Relaxed crystal structures

SrPdS2 (Cmcm), relaxed in r2SCAN+rVV10:
{"group": "Cmcm", "cell": {"a": 6.671, "b": 9.907, "c": 5.57}, "sites": [["Sr", "4c", 0, 0.3523, 0.25], ["Pd", "4a", 0, 0, 0], ["S", "8g", 0.2433, 0.1027, 0.25]]}

PdSnS2 (C2/c), relaxed in r2SCAN+rVV10:
{"group": "C2/c", "cell": {"a": 6.568, "b": 9.557, "c": 6.056, "beta": 102.21}, "sites": [["Sn", "4e", 0, 0.3783, 0.25], ["Pd", "4a", 0, 0, 0], ["S", "8f", 0.25, 0.0879, 0.3089]]}

NaSbS2 (C2), relaxed in r2SCAN+rVV10:
{"group": "I2", "cell": {"a": 5.837, "b": 5.682, "c": 11.312, "beta": 88.9}, "sites": [["Na", "4c", 0.2426, 0.5, 0.1252], ["Sb", "4c", 0.7731, 0.0149, 0.1263], ["S", "4c", 0.1907, 0.0006, 0.1217], ["S", "4c", 0.7371, 0.4526, 0.1332]]}

KRuS2 (C2/c), relaxed in r2SCAN+rVV10:
{"group": "C2/c", "cell": {"a": 6.853, "b": 10.909, "c": 5.439, "beta": 113.95}, "sites": [["K", "4e", 0, 0.142, 0.25], ["Ru", "4e", 0, 0.4994, 0.25], ["S", "8f", 0.2058, 0.3863, 0.1057]]}

NaSbS2 (P21/c), relaxed in r2SCAN+rVV10:
{"group": "P2_1/n", "cell": {"a": 5.838, "b": 5.696, "c": 11.269, "beta": 89.73}, "sites": [["Na", "4e", 0.2418, 0.478, 0.1241], ["Sb", "4e", 0.77, 0.0046, 0.1245], ["S", "4e", 0.1871, -0.0245, 0.123], ["S", "4e", 0.7375, 0.4401, 0.1345]]}

NaSbS2 (C2), relaxed in r2SCAN:
{"group": "I2", "cell": {"a": 5.913, "b": 5.731, "c": 11.384, "beta": 88.6}, "sites": [["Na", "4c", 0.2434, 0.5, 0.1254], ["Sb", "4c", 0.7759, 0.0157, 0.1264], ["S", "4c", 0.1875, 0.0014, 0.1213], ["S", "4c", 0.7371, 0.4483, 0.134]]}
